Relaxed structures from a DFT study of an adlayer of AlF on Al-terminated Al3Ti(110)

They can include metastable forms and reference structures, such as a clean host or a free molecule. Learned potentials proposed many of the starting structures, and made any amorphous part.

A slab (Al75F9Ti18), relaxed in rev-vdW-DF2 with the first 48 atoms held:
102
Lattice="10.842 0 0 -2.7105 12.9145 0 0 0 25" pbc="T T F"
Al 1.355 2.152 6
Al 4.066 2.152 6
Al 6.776 2.152 6
Al 9.487 2.152 6
Al -1.355 6.457 6
Al 1.355 6.457 6
Al 4.066 6.457 6
Al 6.776 6.457 6
Al -1.355 10.762 6
Al 1.355 10.762 6
Al 4.066 10.762 6
Al 6.776 10.762 6
Al 0 0 7.355
Ti 2.711 0 7.355
Al 5.421 0 7.355
Ti 8.132 0 7.355
Ti 0 4.305 7.355
Al 2.71 4.305 7.355
Ti 5.421 4.305 7.355
Al 8.132 4.305 7.355
Al 0 8.61 7.355
Ti 2.711 8.61 7.355
Al 5.421 8.61 7.355
Ti 8.131 8.61 7.355
Al 1.355 2.152 8.71
Al 4.066 2.152 8.71
Al 6.776 2.152 8.71
Al 9.487 2.152 8.71
Al -1.355 6.457 8.71
Al 1.355 6.457 8.71
Al 4.066 6.457 8.71
Al 6.776 6.457 8.71
Al -1.355 10.762 8.71
Al 1.355 10.762 8.71
Al 4.066 10.762 8.71
Al 6.776 10.762 8.71
Ti 0 0 10.066
Al 2.711 0 10.066
Ti 5.421 0 10.066
Al 8.132 0 10.066
Al 0 4.305 10.066
Ti 2.71 4.305 10.066
Al 5.421 4.305 10.066
Ti 8.132 4.305 10.066
Ti 0 8.61 10.066
Al 2.711 8.61 10.066
Ti 5.421 8.61 10.066
Al 8.131 8.61 10.066
Al 1.355 2.152 11.428
Al 6.776 2.152 11.377
Al 1.355 6.449 11.414
Al -1.349 6.458 11.386
Al 4.07 6.454 11.404
Al 6.778 6.453 11.412
Al -1.355 10.771 11.415
Al 1.349 10.761 11.386
Al 4.064 10.766 11.411
Al 6.773 10.765 11.404
Al 9.487 2.146 11.453
Al 4.065 2.159 11.452
Al 5.422 8.609 12.658
Al 5.416 0.004 12.767
Al 2.741 4.319 12.83
Ti 5.453 4.313 12.778
Al 8.136 4.301 12.767
Ti 2.733 8.608 12.821
Ti 8.111 8.612 12.82
Ti 5.389 12.906 12.78
Al 8.099 12.899 12.829
Ti 0.014 4.327 12.903
Al 0.001 8.61 12.926
Ti -0.014 12.892 12.905
Al 6.777 2.153 13.994
Al -1.366 6.548 14.031
Al 1.367 10.672 14.032
Al 1.356 2.152 14.088
Al 4.106 6.45 14.076
Al 6.814 6.529 14.099
Al 1.402 6.574 14.057
Al -1.401 10.645 14.058
Al 4.03 10.693 14.097
Al 6.737 10.768 14.076
Al 9.494 2.01 14.233
Al 4.059 2.294 14.23
Al 5.417 8.609 15.283
Al 6.157 4.326 15.432
Al 4.683 12.894 15.434
Al 4.775 0.043 15.539
Al 8.775 4.264 15.538
Al 0.896 4.376 15.482
Al -0.897 12.841 15.483
F -0.513 4.525 16.622
F 0.513 12.695 16.622
Al 9.979 1.225 16.664
Al 3.575 3.079 16.662
F 2.221 4.332 16.728
F -2.221 12.886 16.73
F 8.542 0.089 16.866
F 5.011 4.218 16.865
F 5.412 8.618 16.959
F 10.122 2.021 18.116
F 3.429 2.283 18.114

A slab (Al78F12Ti18), relaxed in rev-vdW-DF2 with the first 48 atoms held:
108
Lattice="10.842 0 0 -2.7105 12.9145 0 0 0 25" pbc="T T F"
Al 1.355 2.152 6
Al 4.066 2.152 6
Al 6.776 2.152 6
Al 9.487 2.152 6
Al -1.355 6.457 6
Al 1.355 6.457 6
Al 4.066 6.457 6
Al 6.776 6.457 6
Al -1.355 10.762 6
Al 1.355 10.762 6
Al 4.066 10.762 6
Al 6.776 10.762 6
Al 0 0 7.355
Ti 2.711 0 7.355
Al 5.421 0 7.355
Ti 8.132 0 7.355
Ti 0 4.305 7.355
Al 2.71 4.305 7.355
Ti 5.421 4.305 7.355
Al 8.132 4.305 7.355
Al 0 8.61 7.355
Ti 2.711 8.61 7.355
Al 5.421 8.61 7.355
Ti 8.131 8.61 7.355
Al 1.355 2.152 8.71
Al 4.066 2.152 8.71
Al 6.776 2.152 8.71
Al 9.487 2.152 8.71
Al -1.355 6.457 8.71
Al 1.355 6.457 8.71
Al 4.066 6.457 8.71
Al 6.776 6.457 8.71
Al -1.355 10.762 8.71
Al 1.355 10.762 8.71
Al 4.066 10.762 8.71
Al 6.776 10.762 8.71
Ti 0 0 10.066
Al 2.711 0 10.066
Ti 5.421 0 10.066
Al 8.132 0 10.066
Al 0 4.305 10.066
Ti 2.71 4.305 10.066
Al 5.421 4.305 10.066
Ti 8.132 4.305 10.066
Ti 0 8.61 10.066
Al 2.711 8.61 10.066
Ti 5.421 8.61 10.066
Al 8.131 8.61 10.066
Al 9.477 2.165 11.346
Al 4.06 2.143 11.399
Al 6.778 2.162 11.386
Al 1.347 6.463 11.382
Al 4.072 6.45 11.409
Al 9.482 6.458 11.419
Al 1.352 10.744 11.418
Al -1.356 10.767 11.38
Al 4.071 10.771 11.399
Al 6.788 10.78 11.416
Al 1.337 2.134 11.456
Al 6.781 6.445 11.452
Al 2.679 4.303 12.707
Al 5.409 0.001 12.751
Ti 8.104 0.02 12.821
Al 10.802 0.003 12.826
Ti -0.022 4.327 12.776
Ti 5.422 4.284 12.825
Al -0.014 8.584 12.815
Al 5.45 8.632 12.763
Ti 8.125 8.617 12.814
Al 8.142 4.349 12.872
Ti 2.71 8.602 12.886
Ti -0.027 12.899 12.934
Al 4.017 2.188 14.039
Al 6.772 2.185 14.013
Al 9.489 2.166 13.961
Al 1.427 6.385 14.018
Al -1.393 10.666 14
Al 4.092 6.418 14.051
Al 1.308 10.732 14.079
Al 4.029 10.756 14.051
Al 1.311 2.36 14.199
Al -1.325 6.524 14.165
Al 6.788 6.48 14.231
Al 6.732 10.882 14.167
Al 7.157 0.028 15.482
Al 1.596 0.105 15.47
Al 2.838 4.323 15.478
Al 5.705 4.303 15.476
Al 1.915 8.616 15.523
Al 4.927 8.579 15.537
Al 7.631 8.779 15.46
Al 1.838 12.909 15.537
Al 0.216 4.538 15.601
Al 8.195 5.274 16.229
F 9.496 3.989 16.485
Al -0.777 7.202 16.631
F 3.006 0.044 16.656
F 4.332 4.287 16.672
F 3.314 8.577 16.671
Al 7.046 11.565 16.685
F -2.387 12.75 16.748
F 0.625 8.352 16.838
F 8.878 8.624 16.827
F 6.914 4.165 16.891
F 5.641 12.736 16.875
F 0.321 5.809 17.096
F 8.744 6.263 17.65
F 7.123 10.824 18.179

A slab (Al78F12Ti18), relaxed in rev-vdW-DF2 with the first 48 atoms held:
108
Lattice="10.842 0 0 -2.7105 12.9145 0 0 0 25" pbc="T T F"
Al 1.355 2.152 6
Al 4.066 2.152 6
Al 6.776 2.152 6
Al 9.487 2.152 6
Al -1.355 6.457 6
Al 1.355 6.457 6
Al 4.066 6.457 6
Al 6.776 6.457 6
Al -1.355 10.762 6
Al 1.355 10.762 6
Al 4.066 10.762 6
Al 6.776 10.762 6
Al 0 0 7.355
Ti 2.711 0 7.355
Al 5.421 0 7.355
Ti 8.132 0 7.355
Ti 0 4.305 7.355
Al 2.71 4.305 7.355
Ti 5.421 4.305 7.355
Al 8.132 4.305 7.355
Al 0 8.61 7.355
Ti 2.711 8.61 7.355
Al 5.421 8.61 7.355
Ti 8.131 8.61 7.355
Al 1.355 2.152 8.71
Al 4.066 2.152 8.71
Al 6.776 2.152 8.71
Al 9.487 2.152 8.71
Al -1.355 6.457 8.71
Al 1.355 6.457 8.71
Al 4.066 6.457 8.71
Al 6.776 6.457 8.71
Al -1.355 10.762 8.71
Al 1.355 10.762 8.71
Al 4.066 10.762 8.71
Al 6.776 10.762 8.71
Ti 0 0 10.066
Al 2.711 0 10.066
Ti 5.421 0 10.066
Al 8.132 0 10.066
Al 0 4.305 10.066
Ti 2.71 4.305 10.066
Al 5.421 4.305 10.066
Ti 8.132 4.305 10.066
Ti 0 8.61 10.066
Al 2.711 8.61 10.066
Ti 5.421 8.61 10.066
Al 8.131 8.61 10.066
Al 1.343 2.143 11.416
Al 4.067 2.132 11.434
Al 6.778 2.162 11.38
Al 9.478 2.157 11.361
Al 4.066 6.448 11.399
Al 6.782 6.449 11.446
Al 1.344 6.465 11.381
Al 9.484 6.457 11.419
Al -1.359 10.767 11.382
Al 1.349 10.754 11.434
Al 4.062 10.77 11.445
Al 6.782 10.776 11.376
Al 10.824 0.006 12.736
Al 2.694 4.296 12.711
Ti 8.153 0.012 12.817
Ti -0.011 4.315 12.781
Ti 5.436 4.303 12.798
Al -0.023 8.599 12.823
Al 5.417 8.624 12.772
Ti 8.112 8.608 12.8
Al 2.72 12.894 12.829
Ti 2.671 0 12.947
Al 8.136 4.34 12.869
Ti 2.694 8.603 12.882
Al 6.8 2.089 14.013
Al 9.518 2.229 13.978
Al 1.424 6.383 14.002
Al 4.082 6.424 14.037
Al -1.406 10.657 14.02
Al 6.718 10.748 14.008
Al 4.079 2.232 14.1
Al 1.368 2.312 14.125
Al 1.304 10.755 14.111
Al 6.776 6.439 14.217
Al -1.329 6.509 14.161
Al 4.013 10.858 14.238
Al 9.114 0.036 15.448
Al 0.877 0.025 15.468
Al 3.816 0.102 15.54
Al 5.695 4.24 15.455
Al 2.839 4.307 15.498
Al 1.905 8.613 15.51
Al 7.564 8.67 15.456
Al 0.232 4.516 15.59
Al 4.899 8.646 15.558
Al 8.202 5.245 16.215
F 9.516 3.979 16.49
Al -0.791 7.195 16.621
F 3.311 8.408 16.644
F 2.37 0.04 16.667
F 4.345 4.378 16.673
Al 3.778 11.645 16.696
F 6.926 4.11 16.846
F 0.599 8.359 16.816
F 8.832 8.603 16.815
F 2.403 12.874 16.813
F 5.223 12.787 16.852
F 0.325 5.818 17.073
F 8.739 6.238 17.641
F 3.72 10.906 18.19

A slab (Al78F12Ti18), relaxed in rev-vdW-DF2 with the first 48 atoms held:
108
Lattice="10.842 0 0 -2.7105 12.9145 0 0 0 25" pbc="T T F"
Al 1.355 2.152 6
Al 4.066 2.152 6
Al 6.776 2.152 6
Al 9.487 2.152 6
Al -1.355 6.457 6
Al 1.355 6.457 6
Al 4.066 6.457 6
Al 6.776 6.457 6
Al -1.355 10.762 6
Al 1.355 10.762 6
Al 4.066 10.762 6
Al 6.776 10.762 6
Al 0 0 7.355
Ti 2.711 0 7.355
Al 5.421 0 7.355
Ti 8.132 0 7.355
Ti 0 4.305 7.355
Al 2.71 4.305 7.355
Ti 5.421 4.305 7.355
Al 8.132 4.305 7.355
Al 0 8.61 7.355
Ti 2.711 8.61 7.355
Al 5.421 8.61 7.355
Ti 8.131 8.61 7.355
Al 1.355 2.152 8.71
Al 4.066 2.152 8.71
Al 6.776 2.152 8.71
Al 9.487 2.152 8.71
Al -1.355 6.457 8.71
Al 1.355 6.457 8.71
Al 4.066 6.457 8.71
Al 6.776 6.457 8.71
Al -1.355 10.762 8.71
Al 1.355 10.762 8.71
Al 4.066 10.762 8.71
Al 6.776 10.762 8.71
Ti 0 0 10.066
Al 2.711 0 10.066
Ti 5.421 0 10.066
Al 8.132 0 10.066
Al 0 4.305 10.066
Ti 2.71 4.305 10.066
Al 5.421 4.305 10.066
Ti 8.132 4.305 10.066
Ti 0 8.61 10.066
Al 2.711 8.61 10.066
Ti 5.421 8.61 10.066
Al 8.131 8.61 10.066
Al 1.361 6.453 11.342
Al 1.341 2.135 11.444
Al 4.061 2.148 11.396
Al 6.779 2.163 11.378
Al 9.481 2.16 11.389
Al 4.07 6.459 11.42
Al 6.78 6.463 11.401
Al 1.347 10.745 11.405
Al -1.364 10.767 11.37
Al 4.067 10.768 11.394
Al 6.778 10.775 11.419
Al -1.347 6.465 11.478
Al 5.435 8.652 12.745
Al 2.706 12.894 12.735
Al 2.687 4.296 12.752
Al 8.13 4.34 12.789
Al -0.026 8.617 12.823
Ti 8.115 8.636 12.783
Ti 5.396 12.9 12.771
Al 8.11 12.873 12.811
Ti 5.423 4.307 12.944
Ti 2.695 8.614 12.878
Ti -0.032 12.895 12.879
Ti -0.011 4.306 12.966
Al 1.34 6.505 13.904
Al 9.463 1.956 14.021
Al 4.05 2.094 14.028
Al 6.751 2.113 14.006
Al -1.393 10.671 13.995
Al 1.311 10.773 14.049
Al 1.337 2.246 14.138
Al 4.05 6.468 14.087
Al 6.757 6.601 14.055
Al 4.021 10.783 14.062
Al 6.734 10.859 14.21
Al -1.335 6.623 14.332
Al 9.386 4.198 15.387
Al 6.436 4.366 15.432
Al 7.408 0.038 15.453
Al 1.777 0.068 15.487
Al 3.668 4.191 15.539
Al 4.973 8.61 15.532
Al 1.961 8.678 15.513
Al 7.675 8.715 15.457
Al 2.068 12.899 15.552
Al 1.208 4.632 15.854
F 7.906 4.209 16.489
F 3.197 0.009 16.642
F -0.271 3.898 16.741
F 5.173 4.271 16.722
F 0.644 8.562 16.747
F 3.363 8.647 16.655
Al 7.188 11.565 16.714
Al -0.642 7.214 16.848
F 8.827 8.619 16.807
F -2.197 12.684 16.768
F 0.951 6.086 16.908
F 5.827 12.796 16.89
F 7.203 10.812 18.196
F -1.094 6.765 18.388

A slab (Al78F12Ti18), relaxed in rev-vdW-DF2 with the first 48 atoms held:
108
Lattice="10.842 0 0 -2.7105 12.9145 0 0 0 25" pbc="T T F"
Al 1.355 2.152 6
Al 4.066 2.152 6
Al 6.776 2.152 6
Al 9.487 2.152 6
Al -1.355 6.457 6
Al 1.355 6.457 6
Al 4.066 6.457 6
Al 6.776 6.457 6
Al -1.355 10.762 6
Al 1.355 10.762 6
Al 4.066 10.762 6
Al 6.776 10.762 6
Al 0 0 7.355
Ti 2.711 0 7.355
Al 5.421 0 7.355
Ti 8.132 0 7.355
Ti 0 4.305 7.355
Al 2.71 4.305 7.355
Ti 5.421 4.305 7.355
Al 8.132 4.305 7.355
Al 0 8.61 7.355
Ti 2.711 8.61 7.355
Al 5.421 8.61 7.355
Ti 8.131 8.61 7.355
Al 1.355 2.152 8.71
Al 4.066 2.152 8.71
Al 6.776 2.152 8.71
Al 9.487 2.152 8.71
Al -1.355 6.457 8.71
Al 1.355 6.457 8.71
Al 4.066 6.457 8.71
Al 6.776 6.457 8.71
Al -1.355 10.762 8.71
Al 1.355 10.762 8.71
Al 4.066 10.762 8.71
Al 6.776 10.762 8.71
Ti 0 0 10.066
Al 2.711 0 10.066
Ti 5.421 0 10.066
Al 8.132 0 10.066
Al 0 4.305 10.066
Ti 2.71 4.305 10.066
Al 5.421 4.305 10.066
Ti 8.132 4.305 10.066
Ti 0 8.61 10.066
Al 2.711 8.61 10.066
Ti 5.421 8.61 10.066
Al 8.131 8.61 10.066
Al 1.351 2.142 11.394
Al 9.49 2.141 11.431
Al 4.063 2.165 11.403
Al 6.782 2.153 11.395
Al -1.351 6.463 11.434
Al 1.362 6.454 11.394
Al 4.071 6.462 11.427
Al 6.779 6.461 11.397
Al 1.347 10.747 11.413
Al -1.36 10.774 11.411
Al 4.062 10.762 11.369
Al 6.777 10.772 11.376
Ti 8.111 8.626 12.725
Al 5.435 8.657 12.717
Al 2.695 12.91 12.717
Al 10.814 0.006 12.842
Ti -0.02 4.278 12.823
Al 2.705 4.314 12.798
Al 8.167 4.304 12.793
Al -0.018 8.575 12.849
Ti 5.386 12.901 12.77
Ti 5.445 4.314 12.93
Ti -0.024 12.901 12.899
Ti 2.713 8.602 12.969
Al 6.732 2.082 14.031
Al 1.33 2.249 14.039
Al 1.245 6.393 14.01
Al 6.722 6.588 14.035
Al 3.967 10.816 14.003
Al 6.674 10.864 14.05
Al 4.033 2.116 14.053
Al 4.035 6.442 14.107
Al -1.442 10.645 14.057
Al 1.309 10.656 14.076
Al 9.47 2.002 14.214
Al 9.416 6.625 14.232
Al -0.708 4.303 15.416
Al 7.05 4.333 15.382
Al 7.462 8.741 15.389
Al 4.719 12.905 15.445
Al 4.867 8.692 15.463
Al -0.918 12.847 15.471
Al 2.083 12.882 15.507
Al 4.21 4.165 15.587
Al 2.041 8.149 15.822
Al 2.022 5.271 16.218
F 8.537 4.319 16.436
F 0.498 12.846 16.625
F 0.512 0.137 16.748
Al 9.919 1.295 16.7
F 5.764 4.269 16.677
Al -0.901 7.47 16.661
F 0.505 8.676 16.685
F 3.451 8.908 16.714
F 0.476 4.471 16.819
F 8.551 0.074 16.898
F 8.565 8.674 16.852
F 2.158 6.774 17.204
F 10.021 2.058 18.174
F -0.812 6.739 18.153

A slab (Al81F15Ti18), relaxed in rev-vdW-DF2 with the first 48 atoms held:
114
Lattice="10.842 0 0 -2.7105 12.9145 0 0 0 25" pbc="T T F"
Al 1.355 2.152 6
Al 4.066 2.152 6
Al 6.776 2.152 6
Al 9.487 2.152 6
Al -1.355 6.457 6
Al 1.355 6.457 6
Al 4.066 6.457 6
Al 6.776 6.457 6
Al -1.355 10.762 6
Al 1.355 10.762 6
Al 4.066 10.762 6
Al 6.776 10.762 6
Al 0 0 7.355
Ti 2.711 0 7.355
Al 5.421 0 7.355
Ti 8.132 0 7.355
Ti 0 4.305 7.355
Al 2.71 4.305 7.355
Ti 5.421 4.305 7.355
Al 8.132 4.305 7.355
Al 0 8.61 7.355
Ti 2.711 8.61 7.355
Al 5.421 8.61 7.355
Ti 8.131 8.61 7.355
Al 1.355 2.152 8.71
Al 4.066 2.152 8.71
Al 6.776 2.152 8.71
Al 9.487 2.152 8.71
Al -1.355 6.457 8.71
Al 1.355 6.457 8.71
Al 4.066 6.457 8.71
Al 6.776 6.457 8.71
Al -1.355 10.762 8.71
Al 1.355 10.762 8.71
Al 4.066 10.762 8.71
Al 6.776 10.762 8.71
Ti 0 0 10.066
Al 2.711 0 10.066
Ti 5.421 0 10.066
Al 8.132 0 10.066
Al 0 4.305 10.066
Ti 2.71 4.305 10.066
Al 5.421 4.305 10.066
Ti 8.132 4.305 10.066
Ti 0 8.61 10.066
Al 2.711 8.61 10.066
Ti 5.421 8.61 10.066
Al 8.131 8.61 10.066
Al 1.348 2.149 11.405
Al 4.07 2.136 11.379
Al 6.779 2.15 11.407
Al 1.352 6.445 11.405
Al 4.069 6.452 11.37
Al 6.785 6.453 11.398
Al 9.484 6.452 11.43
Al 1.352 10.747 11.393
Al -1.364 10.765 11.36
Al 4.057 10.78 11.427
Al 6.777 10.784 11.402
Al 9.478 2.176 11.459
Ti 8.119 8.652 12.73
Ti -0.006 12.886 12.679
Al 8.125 12.889 12.743
Al 5.424 0.015 12.834
Ti 8.147 0.01 12.762
Al 2.697 4.249 12.773
Al -0.03 8.601 12.842
Al 5.435 8.679 12.766
Ti -0.006 4.28 12.918
Al 8.136 4.308 12.929
Ti 5.394 4.322 12.952
Ti 2.682 8.579 12.983
Al 4.021 2.117 14.023
Al 4.023 6.404 13.961
Al 1.301 6.452 14.034
Al 1.343 10.748 14.044
Al -1.347 10.751 13.962
Al 1.371 1.84 14.093
Al 6.777 2.22 14.095
Al 6.717 6.572 14.059
Al 6.808 10.918 14.148
Al 9.516 2.008 14.22
Al 9.42 6.586 14.169
Al 4.108 10.786 14.157
Al 7.841 8.736 15.324
Al 0.601 12.882 15.334
Al 7.623 0.111 15.429
Al 1.746 4.032 15.373
Al 5.099 8.53 15.485
Al 4.911 4.246 15.746
Al 9.924 4.33 15.733
Al 2.122 8.666 15.835
Al -2.217 12.447 15.921
Al 5.403 1.317 16.224
Al 2.694 11.57 16.244
F 3.207 4.507 16.422
Al 7.363 5.91 16.43
Al 0.206 2.197 16.617
F 8.256 4.353 16.607
F 3.663 8.041 16.636
Al -0.883 7.178 16.658
F -1.726 8.828 16.714
F -0.549 12.583 16.727
F 0.749 7.98 16.902
Al 6.432 10.819 16.909
F 5.741 12.52 16.995
F 5.179 2.897 17.076
F 5.793 5.3 17.053
F 2.244 10.06 17.142
F -0.294 5.587 17.215
F 8.037 11.475 17.423
F 8.339 6.709 17.704
F 0.325 1.54 18.168
F 5.688 10.054 18.198

A slab (Al81F15Ti18), relaxed in rev-vdW-DF2 with the first 48 atoms held:
114
Lattice="10.842 0 0 -2.7105 12.9145 0 0 0 25" pbc="T T F"
Al 1.355 2.152 6
Al 4.066 2.152 6
Al 6.776 2.152 6
Al 9.487 2.152 6
Al -1.355 6.457 6
Al 1.355 6.457 6
Al 4.066 6.457 6
Al 6.776 6.457 6
Al -1.355 10.762 6
Al 1.355 10.762 6
Al 4.066 10.762 6
Al 6.776 10.762 6
Al 0 0 7.355
Ti 2.711 0 7.355
Al 5.421 0 7.355
Ti 8.132 0 7.355
Ti 0 4.305 7.355
Al 2.71 4.305 7.355
Ti 5.421 4.305 7.355
Al 8.132 4.305 7.355
Al 0 8.61 7.355
Ti 2.711 8.61 7.355
Al 5.421 8.61 7.355
Ti 8.131 8.61 7.355
Al 1.355 2.152 8.71
Al 4.066 2.152 8.71
Al 6.776 2.152 8.71
Al 9.487 2.152 8.71
Al -1.355 6.457 8.71
Al 1.355 6.457 8.71
Al 4.066 6.457 8.71
Al 6.776 6.457 8.71
Al -1.355 10.762 8.71
Al 1.355 10.762 8.71
Al 4.066 10.762 8.71
Al 6.776 10.762 8.71
Ti 0 0 10.066
Al 2.711 0 10.066
Ti 5.421 0 10.066
Al 8.132 0 10.066
Al 0 4.305 10.066
Ti 2.71 4.305 10.066
Al 5.421 4.305 10.066
Ti 8.132 4.305 10.066
Ti 0 8.61 10.066
Al 2.711 8.61 10.066
Ti 5.421 8.61 10.066
Al 8.131 8.61 10.066
Al 4.067 2.138 11.393
Al 1.343 2.152 11.396
Al 6.776 2.153 11.392
Al 9.47 2.175 11.425
Al -1.352 6.442 11.41
Al 6.793 6.434 11.434
Al 1.341 6.469 11.428
Al 4.076 6.464 11.372
Al -1.353 10.75 11.353
Al 1.351 10.758 11.406
Al 4.06 10.772 11.429
Al 6.786 10.772 11.412
Ti -0.049 12.908 12.729
Ti 5.415 12.912 12.721
Al 5.404 0.021 12.828
Ti -0.015 4.305 12.808
Al 2.69 4.339 12.775
Al 5.474 8.633 12.766
Ti 8.155 8.611 12.759
Al 8.103 12.874 12.81
Ti 5.399 4.305 12.915
Al 8.146 4.32 12.882
Al -0.018 8.615 12.872
Ti 2.71 8.612 12.985
Al 3.992 2.16 14.031
Al 4.08 6.423 13.963
Al -1.398 10.771 13.964
Al 1.291 2.021 14.082
Al 9.459 1.986 14.125
Al 6.778 2.235 14.058
Al 1.379 6.524 14.112
Al 9.442 6.493 14.087
Al 1.28 10.806 14.078
Al 4.062 10.783 14.128
Al 6.768 6.449 14.175
Al 6.764 10.877 14.173
Al 7.539 0.1 15.349
Al 3.176 0.084 15.418
Al 1.911 4.169 15.396
Al 7.724 8.69 15.354
Al 5.046 8.517 15.503
Al 5.061 4.268 15.748
Al 2.115 8.839 15.891
Al 5.396 1.374 16.169
Al 9.718 3.42 16.229
Al 0.039 5.691 16.208
Al 2.602 11.692 16.214
Al 0.611 1.202 16.467
F 3.384 4.48 16.472
Al 7.623 5.694 16.56
F 3.599 8.071 16.666
F 8.886 8.823 16.766
Al 6.907 11.308 16.773
F 0.657 8.61 16.906
F 5.671 12.637 16.945
F 2.258 0.646 16.989
F 5.909 5.302 17.048
F 5.314 2.9 17.092
F 8.169 4.01 17.073
F 2.525 10.24 17.224
F 8.169 12.553 17.155
F -0.305 2.291 17.578
Al -0.853 7.638 17.616
F 8.265 6.634 17.902
F 6.767 10.394 18.16
F -0.649 8.068 19.203

A slab (Al81F15Ti18), relaxed in rev-vdW-DF2 with the first 48 atoms held:
114
Lattice="10.842 0 0 -2.7105 12.9145 0 0 0 25" pbc="T T F"
Al 1.355 2.152 6
Al 4.066 2.152 6
Al 6.776 2.152 6
Al 9.487 2.152 6
Al -1.355 6.457 6
Al 1.355 6.457 6
Al 4.066 6.457 6
Al 6.776 6.457 6
Al -1.355 10.762 6
Al 1.355 10.762 6
Al 4.066 10.762 6
Al 6.776 10.762 6
Al 0 0 7.355
Ti 2.711 0 7.355
Al 5.421 0 7.355
Ti 8.132 0 7.355
Ti 0 4.305 7.355
Al 2.71 4.305 7.355
Ti 5.421 4.305 7.355
Al 8.132 4.305 7.355
Al 0 8.61 7.355
Ti 2.711 8.61 7.355
Al 5.421 8.61 7.355
Ti 8.131 8.61 7.355
Al 1.355 2.152 8.71
Al 4.066 2.152 8.71
Al 6.776 2.152 8.71
Al 9.487 2.152 8.71
Al -1.355 6.457 8.71
Al 1.355 6.457 8.71
Al 4.066 6.457 8.71
Al 6.776 6.457 8.71
Al -1.355 10.762 8.71
Al 1.355 10.762 8.71
Al 4.066 10.762 8.71
Al 6.776 10.762 8.71
Ti 0 0 10.066
Al 2.711 0 10.066
Ti 5.421 0 10.066
Al 8.132 0 10.066
Al 0 4.305 10.066
Ti 2.71 4.305 10.066
Al 5.421 4.305 10.066
Ti 8.132 4.305 10.066
Ti 0 8.61 10.066
Al 2.711 8.61 10.066
Ti 5.421 8.61 10.066
Al 8.131 8.61 10.066
Al 1.344 2.142 11.414
Al 4.074 2.136 11.37
Al 6.784 2.151 11.406
Al -1.354 6.46 11.431
Al 1.348 6.455 11.402
Al 4.071 6.452 11.367
Al 6.786 6.453 11.399
Al 1.356 10.749 11.387
Al -1.358 10.764 11.397
Al 4.06 10.777 11.422
Al 6.78 10.777 11.39
Al 9.488 2.172 11.459
Ti 8.116 8.66 12.747
Ti 0.019 12.888 12.658
Al 5.438 0.016 12.829
Ti 8.151 0.001 12.75
Al 2.703 4.234 12.771
Al 5.439 8.685 12.763
Al 8.141 12.848 12.755
Ti 0.002 4.314 12.92
Ti 5.398 4.315 12.943
Al 8.143 4.316 12.932
Al -0.04 8.64 12.868
Ti 2.683 8.584 12.977
Al 4.035 2.09 14.008
Al 4.015 6.38 13.952
Al 1.305 6.479 14.023
Al 1.349 10.768 14.03
Al 1.39 1.805 14.086
Al 6.778 2.216 14.094
Al 6.715 6.561 14.057
Al -1.35 10.838 14.105
Al 6.802 10.905 14.121
Al 9.521 2.031 14.17
Al 9.423 6.584 14.171
Al 4.112 10.775 14.155
Al 1.73 4.05 15.329
Al 7.782 8.735 15.333
Al 7.65 0.109 15.411
Al 0.545 12.859 15.358
Al 5.01 8.464 15.47
Al 4.887 4.213 15.732
Al -0.915 4.36 15.787
Al 2.061 8.669 15.823
Al 5.397 1.284 16.212
Al 2.708 11.557 16.236
Al 0.177 2.145 16.355
F 3.179 4.468 16.41
Al 7.333 5.88 16.424
Al -2.059 11.965 16.441
F 8.244 4.329 16.619
F 3.576 8.002 16.632
Al -0.92 7.159 16.666
F -1.781 8.782 16.74
F 0.698 7.986 16.905
Al 6.207 10.653 16.878
F 5.811 12.459 16.936
F 5.764 5.264 17.047
F -0.369 12.372 16.966
F 5.157 2.862 17.069
F 2.193 10.062 17.127
F 0.141 0.593 17.322
F -0.317 5.59 17.272
F 8.283 6.672 17.715
F 7.854 11.015 17.687
F 5.266 10.094 18.151
